Relaxed structures: amorphous Si62Al30Y8 oxynitride with 25% N

A learned potential made each cell by melting and quenching, and DFT then relaxed it at 0 K.

A cell of the glass, with its volume free (Al12N15O46Si23Y3), relaxed in r2SCAN+rVV10:
99
Lattice="10.6829 0 0 0 10.6829 0 0 0 10.6829" pbc="T T T"
Al 3.684 2.197 0.129
O 6.52 6.427 0.144
O 6.345 9.354 0.196
O 1.496 10.019 0.206
Al 9.32 10.258 0.439
O 7.002 1.347 0.505
O 3.848 6.444 0.499
Si 2.362 5.794 0.58
N 1.04 6.846 0.7
N 2.006 2.1 0.798
Al 5.692 0.11 0.894
O 10.253 1.002 0.943
Si 1.194 0.638 1.117
O 4.687 3.063 1.173
O 8.851 6.294 1.365
O 0.097 4.024 1.495
O 7.114 4.321 1.648
Si 7.271 5.956 1.613
Al 10.541 5.826 1.725
O 2.48 4.749 1.835
Y 8.879 2.72 1.851
Si 1.593 3.377 1.855
O 8.67 9.766 1.891
Al 5.672 3.621 2.376
O 5.065 10.47 2.446
O 1.351 0.212 2.667
O 6.685 6.656 2.878
O 0.714 8.489 3.349
O 7.655 1.404 3.385
O 1.697 2.794 3.362
Al 8.431 10.403 3.445
O 9.258 3.798 3.583
O 0.146 5.937 3.571
Si 0.829 10.026 3.91
Si 5.459 9.958 3.911
O 7.086 9.46 4.024
N 5.817 3.336 4.118
O 2.584 6.867 4.259
Si 1.017 7.227 4.33
Al 6.341 7.185 4.498
N 9.974 10.544 4.516
Si 6.54 1.843 4.591
Si 10.039 4.715 4.614
N 4.934 8.498 4.671
Si 2.008 3.106 4.921
O 3.4 3.865 5.034
N 5.564 0.543 5.057
N 5.059 5.965 5.126
O 2.013 10.095 5.052
Si 3.883 7.223 5.203
Si 4.954 4.292 5.276
N 0.601 3.945 5.492
O 9.039 5.509 5.558
N 0.316 7.513 5.815
O 7.506 7.644 5.771
O 7.434 2.234 5.911
N 1.809 1.868 6.146
Si 9.872 0.227 6.163
Al 9.129 7.125 6.171
Y 6.511 9.568 6.381
Si 2.011 0.183 6.513
O 9.776 1.8 6.585
Si 0.405 2.735 6.701
O 3.266 7.543 6.666
N 5.488 3.735 6.905
O 8.603 10.185 6.902
O 0.478 10.407 7.072
Si 7.031 3.039 7.23
Si 0.591 7.406 7.496
O 2.92 4.283 7.639
N 3.173 10.387 7.643
O 8.273 3.945 7.798
O 0.996 5.912 7.884
N 9.639 7.664 7.908
Al 3.284 8.553 8.054
Si 4.388 3.925 8.191
N 0.356 3.369 8.296
Al 9.005 9.339 8.442
O 5.728 10.309 8.416
O 6.807 1.983 8.496
Si 1.574 4.588 8.502
Al 4.301 0.663 8.684
O 1.582 8.211 8.672
O 7.395 8.47 8.682
Si 9.477 3.778 8.914
O 4.109 2.487 9.009
N 4.751 7.886 9.121
O 4.968 5.053 9.221
Si 6.007 8.997 9.371
O 8.584 0.142 9.528
Si 7.72 1.525 9.743
O 9.639 5.105 9.746
Y 8.655 6.904 9.814
O 8.833 2.697 10.006
O 2.156 4.754 10.003
Si 4.992 6.459 10.044
O 9.884 8.857 10.161
Al 0.966 8.43 10.41
O 4.339 0.569 10.495

A cell of the glass, with its volume free (Al11N16O47Si25Y3), relaxed in r2SCAN+rVV10:
102
Lattice="10.763 0 0 0 10.763 0 0 0 10.763" pbc="T T T"
O 9.736 3.649 0.045
Al 2.417 5.124 0.116
Y 0.929 2.436 0.185
Si 3.286 10.551 0.257
Al 10.162 7.872 0.387
O 4.832 0.472 0.463
Al 10.125 5.213 0.533
O 5.854 7.614 0.473
N 3.211 6.681 0.582
N 1.779 0.465 0.712
N 5.292 4.914 0.878
Al 8.504 2.694 0.955
N 0.96 8.575 0.965
Si 4.873 6.504 1.083
N 2.838 3.617 1.235
O 3.571 9.255 1.304
Al 4.608 3.25 1.353
O 0.959 5.057 1.398
Si 2.468 7.971 1.391
Y 5.944 9.426 1.455
O 9.581 6.566 1.565
Si 0.771 10.169 1.662
O 7.549 3.865 1.838
O 9.914 10.285 1.805
O 9.9 2.193 2.026
O 7.541 1.007 2.373
O 5.092 2.197 2.595
Si 2.061 4.24 2.622
O 4.879 6.817 2.743
O 2.409 7.59 2.995
O 7.606 8.964 3.041
Al 8.644 10.505 2.965
Si 9.361 6.173 3.144
O 1.285 10.334 3.196
Si 7.677 4.414 3.346
Si 6.395 1.693 3.364
Si 10.257 3.021 3.365
N 9.494 4.536 3.425
N 1.187 3.133 3.523
N 7.63 6.165 3.554
Si 3.58 6.699 3.698
N 2.845 5.119 3.941
O 9.676 7.556 3.974
Si 7.953 7.753 4.096
O 6.15 0.406 4.308
N 6.971 3.129 4.254
O 3.692 10.265 4.357
Si 2.111 10.387 4.576
O 9.008 10.646 4.692
N 10.109 2.287 4.895
Si 1.045 2.48 5.142
N 3.839 7.368 5.228
O 1.79 1.076 5.31
Al 4.928 10.742 5.504
N 1.481 9.171 5.602
Si 9.129 1.194 5.677
Si 2.319 4.997 5.666
O 7.928 8.128 5.651
Si 6.67 2.86 5.933
O 1.485 6.398 5.937
Si 2.302 7.795 5.953
O 5.296 1.956 6.114
Y 10.093 9.065 6.238
N 1.38 3.696 6.301
O 7.846 1.821 6.395
O 5.634 9.179 6.39
Si 4.689 7.871 6.589
O 6.652 4.238 6.724
O 3.555 5.017 6.754
O 9.964 0.496 6.889
O 3.76 0.117 6.968
Al 7.215 8.141 7.242
O 5.808 6.967 7.391
O 3.213 8.182 7.404
O 10.511 7.571 7.641
Al 4.563 1.507 7.658
O 10.251 4.833 7.922
O 8.167 6.562 7.947
Si 0.766 3.789 8.02
Al 6.73 5.416 7.972
Al 2.677 9.911 7.967
O 8.048 9.397 8.075
O 3.529 2.715 8.211
Si 3.463 4.299 8.235
O 0.997 10.276 8.214
Si 9.789 6.339 8.331
Si 10.686 0.716 8.373
O 5.841 1.041 8.662
N 0.469 2.262 8.668
O 4.831 4.91 8.931
N 1.983 4.59 9.113
O 9.543 0.264 9.471
O 7.192 4.689 9.513
O 3.372 10.018 9.526
Si 8.351 9.902 9.601
O 10.213 6.415 9.975
Si 6.138 1.159 10.222
Si 5.805 4.308 10.183
O 6.967 10.335 10.405
O 5.268 2.754 10.487
O 8.843 8.677 10.492
O 7.519 1.909 10.595

A cell of the glass, with its volume free (Al12N15O46Si23Y3), relaxed in r2SCAN+rVV10:
99
Lattice="10.8038 0 0 0 10.8038 0 0 0 10.8038" pbc="T T T"
Al 0.884 2.854 0.026
O 7.173 10.69 0.242
Si 3.98 2.766 0.53
Si 4.364 9.264 0.546
O 10.674 4.083 0.637
Al 5.291 6.344 0.619
Si 9.081 4.193 0.699
O 2.253 5.847 0.937
O 4.147 7.645 0.908
O 3.916 1.273 1.045
Al 2.304 7.766 1.003
O 1.224 1.442 1.081
O 2.88 9.699 1.126
Si 10.55 0.751 1.471
Si 7.018 9.888 1.601
O 5.431 9.635 1.687
Al 2.567 0.511 1.811
N 4.064 3.863 1.846
O 6.162 5.389 1.898
O 7.915 8.514 1.903
O 9.81 1.967 2.255
O 6.346 2.463 2.273
O 8.749 4.498 2.334
Si 2.764 4.927 2.261
N 10.756 10.257 2.541
Si 5.617 3.933 2.569
O 1.861 7.895 2.676
Al 9.145 9.489 2.873
N 7.709 10.766 2.897
O 1.503 4.21 2.956
Y 7.824 6.576 3.259
Si 7.018 1.397 3.375
Al 9.419 3.189 3.377
O 2.044 0.723 3.464
N 3.497 5.945 3.465
O 9.613 8.025 3.71
Si 2.452 7.246 4.016
Si 0.761 10.71 4.006
O 7.984 2.477 4.186
N 5.601 4.131 4.255
O 5.917 1.163 4.602
Al 1.211 4.679 4.62
O 10.299 3.965 4.748
Si 4.252 5.042 4.726
O 6.449 7.571 4.831
N 1.078 6.551 4.856
O 10.392 0.429 5.021
Si 10.379 7.352 5.038
N 3.575 8.156 5.031
O 1.405 9.551 5.044
O 2.905 4.268 5.327
O 3.668 0.011 5.43
Al 6.707 3.101 5.406
N 9.104 6.267 5.353
Si 5.036 7.525 5.667
Si 2.829 9.479 5.819
Si 4.921 0.868 5.903
Si 9.324 4.723 5.997
O 4.732 5.964 5.975
O 7.76 4.286 6.15
O 10.08 8.521 6.184
O 4.574 2.383 6.288
Al 9.944 10.286 6.426
O 7.208 1.984 6.714
Y 7.927 7.858 6.688
O 8.138 10.207 6.709
Al 3.234 3.345 6.832
O 1.588 2.942 6.997
O 5.461 8.219 7.144
N 5.568 0.031 7.302
Si 7.209 0.535 7.444
N 10.003 4.232 7.424
N 2.999 9.35 7.53
Si 4.694 9.491 7.979
O 10.46 10.777 7.953
Si 0.603 3.603 8.107
O 3.99 4.166 8.135
Y 8.204 3.314 8.361
O 8.243 7.075 8.537
O 7.836 1.072 8.832
O 1.335 4.845 8.908
N 6.672 4.865 8.931
N 0.243 2.333 9.215
Si 5.138 4.355 9.231
Si 2.507 9.357 9.223
Si 0.166 0.618 9.316
Si 7.511 6.184 9.645
O 1.637 10.681 9.559
N 4.279 9.501 9.653
Al 2.529 5.126 10.085
O 1.962 8.05 10.054
O 5.128 3.005 10.208
O 4.307 5.477 10.187
Al 8.283 1.082 10.523
O 6.541 7.112 10.551
N 9.96 0.398 10.731
O 2.576 3.378 10.67
O 8.619 5.5 10.666
O 8.337 2.892 10.771

A cell of the glass, with its volume free (Al11N16O47Si25Y3), relaxed in r2SCAN+rVV10:
102
Lattice="10.7151 0 0 0 10.7151 0 0 0 10.7151" pbc="T T T"
Si 3.093 5.637 0.006
O 1.353 0.553 0.064
Si 3.041 2.643 0.074
Si 7.315 3.453 0.103
N 0.433 8.784 0.096
O 3.678 4.136 0.161
Si 0.308 1.751 0.311
N 1.381 3.067 0.422
O 6.848 5.052 0.376
N 3.297 9.463 0.526
Si 1.637 9.797 0.744
O 5.754 10.239 0.923
O 3.707 1.6 1.173
O 1.957 5.701 1.245
O 8.122 8.603 1.268
Al 5.508 1.338 1.367
Y 10.057 7.209 1.362
N 8.141 3.195 1.704
Si 1.474 4.193 1.737
Si 4.55 9.401 1.707
O 10.467 1.7 1.953
O 5.486 3.151 2.093
O 5.057 7.991 2.331
O 1.328 10.185 2.369
Si 9.598 3.106 2.556
O 2.589 3.476 2.713
N 0.045 4.382 2.656
O 6.657 1.232 2.937
Si 6.906 2.878 2.858
O 4.553 5.537 2.894
Si 8.126 8.957 2.868
O 4.435 10.452 3.023
Y 2.716 1.213 3.148
O 9.221 10.094 3.119
Al 10.629 0.25 3.164
Al 4.274 3.892 3.208
O 8.824 7.554 3.423
Si 5.057 6.891 3.554
O 6.854 9.277 3.764
O 9.138 2.56 4.011
Al 5.977 10.71 4.074
O 4.341 2.369 4.196
O 6.684 3.763 4.176
Al 0.707 5.095 4.335
O 6.423 6.438 4.411
O 2.372 5.384 4.516
O 0.1 6.683 4.637
N 0.591 1 4.713
O 4.002 7.468 4.683
O 8.659 5.328 4.849
Si 9.246 6.861 4.873
Si 7.063 5.065 5.061
O 3.146 0.52 5.286
Al 10.173 2.331 5.392
Si 3.312 6.218 5.51
O 0.456 3.856 5.584
Si 4.393 1.62 5.667
N 5.761 0.599 5.815
O 4.51 5.198 5.832
Si 1.629 0.335 5.887
O 1.395 9.446 6.029
O 8.781 7.533 6.237
O 6.905 4.46 6.591
N 3.87 2.763 6.741
N 2.418 6.904 6.851
N 9.746 2.685 7.211
Al 5.09 4.269 7.208
Si 2.03 8.54 7.194
O 1.7 1.163 7.274
Si 0.241 3.879 7.259
Si 6.516 0.109 7.357
O 6.991 9.259 7.469
O 0.073 5.449 7.695
Al 7.981 7.857 7.72
N 7.811 1.108 7.813
Si 2.71 2.339 7.843
Al 7.728 3.044 7.805
O 1.615 3.544 8.061
Si 1.367 6.343 8.104
O 5.904 2.958 8.184
O 0.743 7.951 8.219
O 2.898 9.413 8.173
Al 9.54 1.149 8.375
O 4.764 5.534 8.406
O 10.556 10.417 8.45
N 5.391 0.183 8.738
N 7.099 6.792 9.06
O 9.019 8.501 9.059
Si 5.32 1.827 9.213
Si 10.536 9.026 9.242
N 3.53 2.027 9.308
Si 5.364 6.685 9.34
O 5.175 8.332 9.313
N 8.161 3.934 9.376
Al 4.067 9.692 9.41
O 2.081 5.961 9.471
Si 7.945 5.553 9.92
Y 7.076 9.312 10.03
O 9.788 1.704 10.056
N 6.271 2.104 10.604
O 9.327 6.104 10.575
O 4.399 6.547 10.707

A cell of the glass, with its volume free (Al12N15O46Si23Y3), relaxed in r2SCAN+rVV10:
99
Lattice="10.6075 0 0 0 10.6075 0 0 0 10.6075" pbc="T T T"
O 6.827 5.303 0.025
Al 6.75 8.849 0.034
O 0.703 0.483 0.091
Al 10.382 1.981 0.072
O 2.698 4.227 0.18
O 7.679 10.172 0.595
Si 7.681 1.165 0.914
O 0.059 5.027 0.933
O 5.029 3.319 1.059
Al 2.155 1.11 1.183
Si 1.415 4.18 1.21
N 9.09 1.902 1.367
O 6.159 7.661 1.354
N 1.007 2.58 1.508
Si 7.087 6.282 1.505
O 8.645 6.639 1.615
N 1.354 7.469 1.728
O 2.103 10.169 2.121
O 6.578 1.247 2.203
O 3.597 1.425 2.472
Al 5.113 2.286 2.52
O 1.795 4.998 2.559
O 4.087 6.45 2.72
Al 10.171 2.332 2.772
O 6.676 5.374 2.772
Si 1.621 8.719 2.754
Y 10.526 6.246 2.982
Al 4.942 7.962 2.959
O 5.207 9.756 2.975
O 8.477 9.772 3.213
Al 6.843 10.414 3.308
Al 3.509 10.49 3.331
Si 2.917 5.691 3.502
O 3.169 8.657 3.61
O 9.995 3.987 3.679
N 10.533 0.924 4.007
N 0.431 8.733 4.007
O 3.406 4.309 4.136
Si 9.832 9.934 4.065
O 6.188 7.557 4.166
N 5.426 2.716 4.25
Si 6.626 6.016 4.324
O 2.032 6.513 4.593
O 8.04 2.807 4.659
O 2.555 0.18 4.885
Si 8.953 4.092 4.94
N 6.834 0.449 5.02
N 8.156 5.682 5.041
Si 1.204 1.109 5.143
Si 4.617 3.927 5.086
Si 6.669 2.124 5.201
O 5.545 5.261 5.261
O 1.548 2.666 5.471
Y 2.377 8.391 5.69
O 9.081 9.467 5.742
Si 7.783 10.471 6.242
O 0.58 0.547 6.549
N 3.952 3.471 6.574
N 9.354 4.229 6.589
O 6.398 2.604 6.764
Si 2.286 3.287 6.811
Si 8.412 5.67 6.813
O 8.605 1.091 6.92
O 0.786 7.547 7.101
Al 9.873 8.51 7.124
O 8.892 7.125 7.333
N 1.261 4.531 7.444
O 4.388 8.821 7.444
O 6.874 9.771 7.383
O 3.059 6.737 7.479
Si 10.034 0.953 7.645
Si 5.017 2.617 7.651
Si 1.546 6.168 7.848
N 4.607 0.912 7.93
O 7.161 5.421 7.874
O 2.29 2.162 7.975
Si 10.271 3.861 8.002
Si 5.407 10.021 8.084
O 9.985 9.977 8.285
Si 3.993 7.631 8.534
O 2.211 10.205 8.602
N 10.257 2.261 8.718
Si 3.059 0.964 8.765
O 5.206 6.671 8.948
O 9.545 4.86 9.017
N 4.954 3.473 9.139
Si 6.708 6.259 9.163
O 1.336 6.211 9.441
Al 0.739 9.894 9.486
O 5.548 9.486 9.592
O 7.595 7.511 9.723
O 3.269 8.029 9.891
O 0.355 8.348 10.03
Y 9.746 6.528 10.245
O 7.121 2.037 10.272
N 3.249 1.538 10.357
Si 3.845 3.115 10.408
Al 6.295 3.515 10.366
Al 1.815 7.484 10.606

A cell of the glass, with its volume free (Al11N16O45Si24Y3), relaxed in r2SCAN+rVV10:
99
Lattice="10.5817 0 0 0 10.5817 0 0 0 10.5817" pbc="T T T"
O 4.003 0.723 0.093
O 6.936 6.634 0.056
O 0.106 8.924 0.411
N 1.815 6.765 0.489
O 1.479 1.71 0.895
Al 5.121 2.955 0.914
Al 9.223 10.004 0.887
O 7.969 8.699 0.983
O 7.666 0.423 1.083
N 9.58 6.597 1.134
Si 3.432 6.907 1.093
Si 0.438 7.531 1.129
Si 2.948 1.101 1.242
O 9.501 2.218 1.232
Si 9.674 4.884 1.216
O 4.19 8.39 1.233
Si 7.877 2.546 1.306
Si 7.958 7.121 1.266
N 8.181 4.248 1.719
O 5.517 4.438 1.797
Si 0.207 1.569 1.919
O 3.818 2.262 2.045
N 10.366 0.002 2.32
O 0.276 4.691 2.341
N 2.654 10.393 2.391
Si 6.903 0.386 2.525
Si 6.849 4.938 2.481
O 3.722 6.183 2.457
Si 4.056 9.385 2.542
O 0.961 8.108 2.587
N 6.902 2.11 2.701
N 7.204 6.603 2.759
Si 1.067 9.701 2.98
N 5.452 10.188 3.001
O 0.781 2.247 3.335
O 7.901 10.254 3.64
Si 0.263 5.328 3.873
O 3.563 8.438 3.912
O 9.521 6.249 4.068
Al 3.237 6.571 4.061
Y 2.932 1.937 4.199
O 7.194 4.6 4.215
O 1.628 6.032 4.215
Si 7.937 6.268 4.306
Al 7.352 2.747 4.367
N 1.29 9.794 4.694
Si 10.579 2.53 4.812
N 8.999 1.996 4.851
O 10.539 4.124 4.913
Al 5.563 10.408 4.903
Si 8.287 0.473 5.019
O 4.104 3.369 5.135
O 3.838 0.155 5.166
Si 2.851 9.398 5.177
O 6.699 1.174 5.264
O 4.11 5.996 5.452
O 7.593 7.035 5.648
O 1.168 1.891 5.749
Si 3.717 4.584 6.12
O 5.901 9.123 6.059
Al 0.101 9.465 6.118
N 8.827 9.894 6.075
O 0.257 7.739 6.309
O 2.13 4.473 6.508
O 3.166 8.59 6.495
Al 7.558 8.562 6.518
Al 4.712 8.467 7.298
Al 1.156 1.562 7.57
O 4.395 4.346 7.612
N 0.319 10.471 7.689
Si 1.156 4.379 7.784
Si 0.41 7.084 7.751
N 10.4 5.498 7.901
N 0.145 3.032 8.046
Al 8.955 10.502 8.043
O 8.053 1.371 8.21
N 2.972 1.723 8.151
O 5.702 2.338 8.152
O 5.633 7.23 8.171
O 7.765 9.066 8.225
O 2.02 6.968 8.256
Si 4.171 2.865 8.49
O 7.938 3.959 8.524
O 4.681 9.639 8.623
Si 9.602 4.158 8.706
O 10.382 8.13 8.806
Si 7.14 2.443 8.911
Al 3.383 0.15 9.102
O 2.091 4.606 9.149
Y 5.851 5.337 9.236
Si 0.416 9.6 9.321
Si 2.38 6.125 9.586
O 1.986 9.845 9.628
Y 6.361 8.736 9.793
O 9.61 10.511 9.782
O 4.369 3.54 9.986
O 3.968 6.291 10.197
O 9.909 4.336 10.3
N 6.798 2.625 10.56
